Relaxed surfaces of Ir9Si5 (P-3m1)

Miller indices refer to the conventional cell with roughly a = 4.0 Å, c = 14.8 Å. A slab's termination, or an adsorbate's site, needn't be the most stable one. Unless it was free, the lattice is the bulk crystal's, which may come from another functional.

A (01-16) slab with NH3 added as an adsorbate (H3Ir90NSi50), relaxed in r2SCAN with the first 82 atoms held:
144
Lattice="7.9653 0 0 0 25.4282 0 0 0 22.68" pbc="T T F"
Si 1.991 1.435 5.873
Si 5.974 1.435 5.873
Ir 0 25.37 5.961
Ir 3.983 25.37 5.961
Ir 0 2.771 6.101
Ir 3.983 2.771 6.101
Ir 0 5.776 6.085
Ir 3.983 5.776 6.085
Si 1.991 7.201 6.129
Si 5.974 7.201 6.129
Ir 0 8.687 6.132
Ir 3.983 8.687 6.132
Ir 0 14.23 6.142
Ir 3.983 14.23 6.142
Ir 0 22.444 6.133
Ir 3.983 22.444 6.133
Ir 0 11.295 6.169
Ir 3.983 11.295 6.169
Si 1.991 12.755 6.192
Si 5.974 12.755 6.192
Ir 0 16.868 6.155
Ir 3.983 16.868 6.155
Si 1.991 18.34 6.189
Si 5.974 18.34 6.189
Ir 0 19.821 6.154
Ir 3.983 19.821 6.154
Si 1.991 23.82 6.15
Si 5.974 23.82 6.15
Si 0 4.347 7.913
Si 3.983 4.347 7.913
Ir 1.991 2.843 8.043
Ir 5.974 2.843 8.043
Ir 1.991 25.388 8.02
Ir 5.974 25.388 8.02
Si 0 1.272 8.096
Si 3.983 1.272 8.096
Ir 1.991 5.679 8.093
Ir 5.974 5.679 8.093
Ir 1.991 8.542 8.099
Ir 5.974 8.542 8.099
Ir 1.991 11.334 8.143
Ir 5.974 11.334 8.143
Ir 1.991 14.147 8.132
Ir 5.974 14.147 8.132
Ir 1.991 16.929 8.126
Ir 5.974 16.929 8.126
Ir 1.991 19.75 8.137
Ir 5.974 19.75 8.137
Si 0 9.945 8.181
Si 3.983 9.945 8.181
Si 0 15.534 8.164
Si 3.983 15.534 8.164
Si 0 21.145 8.169
Si 3.983 21.145 8.169
Ir 1.991 22.552 8.151
Ir 5.974 22.552 8.151
Ir 0 2.768 10.036
Ir 3.983 2.768 10.036
Si 1.991 7.157 9.981
Si 5.974 7.157 9.981
Ir 0 25.344 10.042
Ir 3.983 25.344 10.042
Ir 0 5.614 10.09
Ir 3.983 5.614 10.09
Ir 0 8.46 10.144
Ir 3.983 8.46 10.144
Ir 0 11.312 10.138
Ir 3.983 11.312 10.138
Si 1.991 12.709 10.09
Si 5.974 12.709 10.09
Ir 0 14.096 10.082
Ir 3.983 14.096 10.082
Ir 0 16.947 10.092
Ir 3.983 16.947 10.092
Si 1.991 18.328 10.09
Si 5.974 18.328 10.09
Ir 0 19.709 10.088
Ir 3.983 19.709 10.088
Ir 0 22.56 10.098
Ir 3.983 22.56 10.098
Si 1.991 23.947 10.09
Si 5.974 23.947 10.09
Si 1.996 4.073 10.199
Si 5.973 4.071 10.204
Si 3.982 1.275 11.995
Si 7.963 1.278 12.001
Ir 1.992 14.104 12.031
Ir 5.973 14.103 12.032
Si 0 15.507 12.012
Si 3.983 15.51 12.009
Ir 1.991 16.905 12.044
Ir 5.974 16.904 12.044
Si 0 21.122 12.016
Si 3.983 21.123 12.015
Ir 1.99 22.51 12.049
Ir 5.975 22.51 12.05
Ir 1.993 25.319 12.04
Ir 5.969 25.318 12.04
Ir 1.991 2.682 12.076
Ir 5.974 2.682 12.083
Ir 2.006 5.54 12.096
Ir 5.942 5.538 12.096
Ir 1.993 8.374 12.139
Ir 5.972 8.378 12.136
Si 0 9.948 12.081
Si 3.981 9.96 12.071
Ir 1.992 19.727 12.052
Ir 5.973 19.727 12.052
Ir 1.988 11.264 12.156
Ir 5.975 11.264 12.156
Si 3.983 6.864 12.346
Si 7.959 6.867 12.256
Ir 3.987 2.538 14.026
Si 1.997 4.036 14.03
Si 5.997 4.034 14.049
Si 1.998 12.838 14.029
Si 5.967 12.836 14.031
Ir -0.001 16.832 14.025
Ir 3.983 16.841 14.024
Si 1.989 18.315 13.989
Si 5.976 18.315 13.99
Ir 0 19.788 14.021
Ir 3.983 19.787 14.021
Ir -0.001 22.427 14.042
Ir 3.981 22.424 14.039
Si 1.989 23.903 13.991
Si 5.971 23.901 13.991
Ir 3.98 25.356 14.021
Ir 7.962 25.365 14.016
Ir 0.012 2.546 14.054
Ir 0.005 5.464 14.101
Ir 7.962 8.425 14.089
Ir 3.988 8.512 14.084
Ir -0.001 14.207 14.052
Ir 3.983 14.226 14.055
Ir 4.027 5.439 14.233
Ir 0.001 11.282 14.205
Ir 3.979 11.307 14.204
Si 1.975 9.789 14.312
Si 5.989 9.805 14.313
N 3.635 5.845 16.323
H 2.787 6.396 16.403
H 4.399 6.39 16.708
H 3.525 5.002 16.874
